Relaxed surfaces of Pb2HfSe4 (Pbam)

Miller indices refer to the conventional cell with roughly a = 7.7 Å, b = 12.4 Å, c = 4.1 Å. A slab's termination, or an adsorbate's site, needn't be the most stable one. Unless it was free, the lattice is the bulk crystal's, which may come from another functional.

A (010) slab (2 Hf, 4 Pb and 8 Se atoms), relaxed in r2SCAN+rVV10:
14
Lattice="3.9775 0 0 0 7.6423 0 0 0 26.4687" pbc="T T F"
Se 1.989 3.045 7.399
Pb 0 1.149 7.948
Se 0 5.541 9.404
Hf 1.989 3.818 9.937
Se 0 2.046 10.599
Pb 0 6.586 12.142
Se 1.989 4.562 12.524
Se 1.989 0.741 13.944
Pb 0 2.765 14.326
Se 0 5.867 15.869
Hf 1.989 7.639 16.531
Se 0 1.72 17.065
Pb 0 4.971 18.521
Se 1.989 6.867 19.069
